Relaxed surfaces of BeHf6N4 (C2/m)

Miller indices refer to the conventional cell with roughly a = 5.6 Å, b = 9.7 Å, c = 5.6 Å, beta = 109.5°. A slab's termination, or an adsorbate's site, needn't be the most stable one. Unless it was free, the lattice is the bulk crystal's, which may come from another functional.

A (10-1) slab (5 Be, 30 Hf and 20 N atoms), relaxed in r2SCAN:
55
Lattice="6.454 0 0 0 9.9062 0 0 0 24.2352" pbc="T T F"
Be 6.437 4.953 7.08
N 3.217 1.605 7.422
N 3.217 8.301 7.422
N 6.436 1.587 7.54
N 6.436 8.319 7.54
Hf 1.607 0 7.559
Hf 1.571 3.084 7.63
Hf 4.864 3.053 7.641
Hf 1.571 6.822 7.63
Hf 4.864 6.853 7.641
Hf 4.808 0 7.799
Hf 6.448 4.953 9.725
Be 1.623 0 9.838
N 1.598 3.307 9.801
N 4.838 3.344 9.792
Hf 3.219 4.953 9.77
N 1.598 6.6 9.801
N 4.838 6.563 9.792
Hf 6.449 1.748 9.914
Hf 3.219 1.758 9.882
Hf 3.219 8.148 9.882
Hf 6.449 8.158 9.914
Hf 4.816 0 12.067
N 6.446 1.626 12.118
N 3.219 1.68 12.118
Hf 1.593 3.235 12.124
Hf 4.845 3.235 12.111
Be 3.219 4.953 12.118
Hf 1.593 6.671 12.124
Hf 4.845 6.671 12.111
N 3.219 8.226 12.118
N 6.446 8.281 12.118
Hf 1.622 0 12.168
Hf 6.444 1.748 14.321
Hf 6.444 8.158 14.321
Be 4.815 0 14.398
Hf 3.22 1.758 14.354
N 1.6 3.344 14.443
N 4.84 3.307 14.434
N 1.6 6.563 14.443
N 4.84 6.6 14.434
Hf 3.22 8.148 14.354
Hf 3.219 4.953 14.465
Hf 6.444 4.953 14.51
Hf 1.63 0 16.437
Hf 1.575 3.053 16.594
Hf 4.868 3.084 16.605
Hf 4.868 6.822 16.605
Hf 1.575 6.853 16.594
Hf 4.831 0 16.676
N 0.003 1.587 16.696
N 0.003 8.319 16.696
N 3.221 1.605 16.813
N 3.221 8.301 16.813
Be 0.001 4.953 17.155

A (131) slab (5 Be, 30 Hf and 20 N atoms), relaxed in r2SCAN:
55
Lattice="7.298 0 0 2.8935 8.7059 0 0 0 24.4113" pbc="T T F"
Be 6.359 0.312 7.295
N 1.994 1.785 7.543
N 6.343 7.509 7.539
N 4.889 3.266 7.615
Hf 2.831 3.883 7.592
N 3.452 6.08 7.585
Hf 4.247 8.274 7.633
Hf 4.049 1.028 7.736
Hf 7.12 2.544 7.715
Hf 8.547 6.774 7.726
Hf 5.491 5.464 7.773
Hf 6.345 7.558 9.849
Hf 6.269 0.349 9.894
N 4.155 1.045 9.896
N 7.059 2.478 9.86
Hf 4.902 3.208 9.86
Be 2.658 3.948 9.9
N 5.557 5.405 9.911
N 8.489 6.859 9.89
Hf 1.95 1.733 9.963
Hf 7.702 4.676 9.99
Hf 3.396 6.16 9.964
Hf 7.079 2.461 12.13
Hf 8.526 6.86 12.107
N 6.254 0.343 12.187
Hf 4.104 1.086 12.204
N 1.895 1.78 12.21
N 7.722 4.692 12.202
Hf 5.513 5.386 12.207
N 3.362 6.129 12.224
Be 6.255 7.589 12.206
Hf 2.537 4.011 12.282
Hf 3.984 8.318 12.304
Hf 6.221 0.312 14.448
Hf 1.915 1.795 14.422
Hf 7.667 4.739 14.449
N 4.06 1.066 14.5
Be 6.958 2.523 14.511
N 5.462 5.426 14.515
Hf 3.348 6.123 14.518
N 4.021 8.318 14.521
Hf 4.715 3.263 14.551
N 2.558 3.994 14.551
Hf 6.165 7.619 14.562
Hf 4.126 1.007 16.638
Hf 2.496 3.927 16.697
Hf 5.567 5.444 16.675
Hf 3.963 8.403 16.685
N 6.165 0.391 16.827
Hf 6.785 2.589 16.82
N 4.728 3.206 16.796
Hf 8.264 6.903 16.779
N 7.622 4.687 16.868
N 6.167 7.668 16.872
Be 3.257 6.159 17.116
